Relaxed surfaces of BaBiSn2 (R-3m)

Miller indices refer to the conventional cell with roughly a = 7.3 Å, c = 50.8 Å. A slab's termination, or an adsorbate's site, needn't be the most stable one. Unless it was free, the lattice is the bulk crystal's, which may come from another functional.

A (0001) slab (6 Ba, 6 Bi and 12 Sn atoms), relaxed in r2SCAN+rVV10:
24
Lattice="7.3031 0 0 -3.6516 6.3247 0 0 0 29.7471" pbc="T T F"
Bi 1.769 1.022 8.004
Bi 5.534 1.022 8.004
Ba 0 4.216 8.005
Bi 3.652 4.282 8.004
Sn 3.652 0.365 10.576
Sn 2.142 2.98 10.576
Sn 5.161 2.98 10.576
Ba 0 0 11.057
Ba 0 4.216 13.428
Sn 2.15 1.241 13.543
Sn 5.154 1.241 13.543
Sn 3.652 3.843 13.543
Sn 3.652 0.374 16.204
Sn 2.15 2.975 16.204
Sn 5.154 2.975 16.204
Ba 0 0 16.319
Ba 0 4.216 18.69
Sn 2.142 1.237 19.171
Sn 5.161 1.237 19.171
Sn 3.652 3.851 19.171
Ba 0 0 21.742
Bi -1.769 3.195 21.743
Bi 1.769 3.195 21.743
Bi 0 6.259 21.743

A (10-11) slab (12 Ba, 12 Bi and 24 Sn atoms), relaxed in r2SCAN+rVV10:
48
Lattice="7.3031 0 0 -3.6516 16.9396 0 0 0 27.2483" pbc="T T F"
Ba -0.002 11.633 7.845
Sn 3.653 12.157 8.001
Bi 1.744 14.61 8.539
Bi -1.748 14.616 8.55
Ba 0.002 6.485 8.776
Sn 3.654 6.306 8.902
Ba -0.004 0.792 9.358
Bi 3.648 1.105 9.359
Sn 5.113 9.349 9.399
Sn 2.191 9.359 9.401
Sn 5.154 3.767 10.049
Sn 2.15 3.763 10.05
Sn -2.156 12.344 10.699
Sn 2.158 12.344 10.695
Sn 2.138 6.94 11.519
Sn 5.169 6.937 11.522
Ba 0.003 15.033 11.771
Bi 3.654 15.303 11.949
Sn 3.653 9.547 12.1
Bi 1.797 1.242 12.418
Bi 5.51 1.243 12.424
Ba 0 9.853 12.384
Sn 3.655 4.157 12.628
Ba 0.002 4.43 13.092
Ba 3.65 12.509 14.156
Sn -0.003 12.783 14.621
Bi -1.858 15.696 14.824
Bi 1.855 15.697 14.83
Ba 3.651 7.087 14.865
Sn -0.001 7.393 15.148
Bi -0.003 1.636 15.299
Ba 3.648 1.906 15.477
Sn -1.517 10.002 15.726
Sn 1.514 10 15.729
Sn 5.807 4.596 16.549
Sn 1.494 4.595 16.553
Sn -1.502 13.173 17.199
Sn 1.501 13.176 17.198
Sn -1.461 7.591 17.85
Sn 1.461 7.58 17.848
Bi 0.004 15.834 17.889
Ba 3.656 16.147 17.89
Sn -0.002 10.634 18.346
Ba 3.65 10.454 18.472
Bi 1.907 2.329 18.71
Bi 5.399 2.324 18.698
Sn -0.002 4.782 19.247
Ba 3.654 5.307 19.403

A (01-12) slab (12 Ba, 12 Bi and 24 Sn atoms), relaxed in r2SCAN+rVV10 with the first 20 atoms held:
48
Lattice="7.3031 0 0 0 17.3287 0 0 0 26.8044" pbc="T T F"
Sn 0 2.656 10.993
Bi 1.843 14.148 11
Bi 5.46 14.148 11
Ba 3.652 2.758 11.413
Sn 1.494 10.965 12.187
Sn 5.809 10.965 12.187
Sn 0 8.03 12.358
Ba 3.652 7.929 12.71
Bi 3.652 16.669 12.709
Ba 0 16.832 12.77
Ba 3.652 13.209 14.035
Ba 0 4.783 14.094
Bi 0 13.372 14.096
Sn 3.652 4.682 14.446
Sn 2.157 1.747 14.617
Sn 5.146 1.747 14.617
Ba 0 9.954 15.392
Sn 3.652 10.055 15.812
Bi 1.809 15.892 15.805
Bi 5.494 15.892 15.805
Ba 3.652 6.195 8.131
Ba 0 14.96 8.132
Sn 0 6.288 8.242
Sn 1.474 3.237 8.418
Sn 5.83 3.237 8.418
Bi 3.652 15.028 8.358
Ba 3.652 11.472 9.362
Bi 1.907 0.322 9.507
Bi 5.396 0.322 9.507
Sn 0 11.554 9.627
Sn 1.487 8.639 9.749
Sn 5.816 8.639 9.749
Sn 1.489 5.551 10.804
Sn 5.814 5.551 10.804
Sn 2.162 7.16 16
Sn 5.141 7.16 16
Sn 2.164 4.073 17.056
Sn 5.139 4.073 17.056
Sn 3.652 1.158 17.177
Bi 1.745 12.39 17.298
Bi 5.558 12.39 17.298
Ba 0 1.24 17.443
Sn 2.178 9.475 18.386
Sn 5.125 9.475 18.386
Bi 0 15.013 18.447
Sn 3.652 6.424 18.562
Ba 0 6.517 18.674
Ba 3.652 15.081 18.673

A (01-15) slab (12 Ba, 12 Bi and 24 Sn atoms), relaxed in r2SCAN+rVV10:
48
Lattice="7.3031 0 0 3.6516 19.8399 0 0 0 27.0559" pbc="T T F"
Sn 2.16 4.87 7.816
Sn 5.146 4.867 7.817
Bi 1.503 1.97 8.034
Bi 5.804 1.968 8.039
Ba 7.304 7.857 8.332
Sn 3.653 8.146 8.601
Sn 3.651 3.831 10.232
Sn 2.128 9.903 10.63
Sn 5.18 9.901 10.632
Sn 2.168 6.547 10.726
Sn 5.139 6.549 10.727
Ba 3.648 0.315 10.817
Ba 7.304 3.805 10.789
Bi 7.299 0.11 11.017
Ba 3.65 16.259 11.071
Bi 7.3 16.434 11.184
Ba 7.305 12.809 11.264
Sn 3.653 12.589 11.35
Sn 3.65 8.476 12.866
Ba 7.303 8.178 13.263
Bi 5.467 18.303 13.313
Bi 9.132 18.3 13.314
Sn 1.494 1.816 13.395
Sn 5.808 1.815 13.395
Sn 2.158 11.304 13.661
Sn 5.147 11.304 13.661
Bi 5.474 14.659 13.742
Bi 9.139 14.656 13.743
Ba 3.652 4.941 13.793
Sn 7.304 4.643 14.19
Sn 7.301 0.53 15.705
Ba 3.649 0.31 15.792
Bi 7.306 16.525 15.872
Bi 3.656 13.009 16.039
Ba 3.653 16.7 15.985
Ba 7.307 12.804 16.239
Sn 1.484 6.572 16.33
Sn 5.816 6.57 16.329
Ba 3.65 9.314 16.267
Sn 1.523 3.216 16.426
Sn 5.775 3.218 16.424
Sn 7.303 9.288 16.824
Sn 7.301 4.973 18.455
Ba 3.65 5.262 18.724
Bi 2.148 11.149 19.022
Bi 5.151 11.151 19.017
Sn 8.795 8.249 19.239
Sn 5.808 8.252 19.239
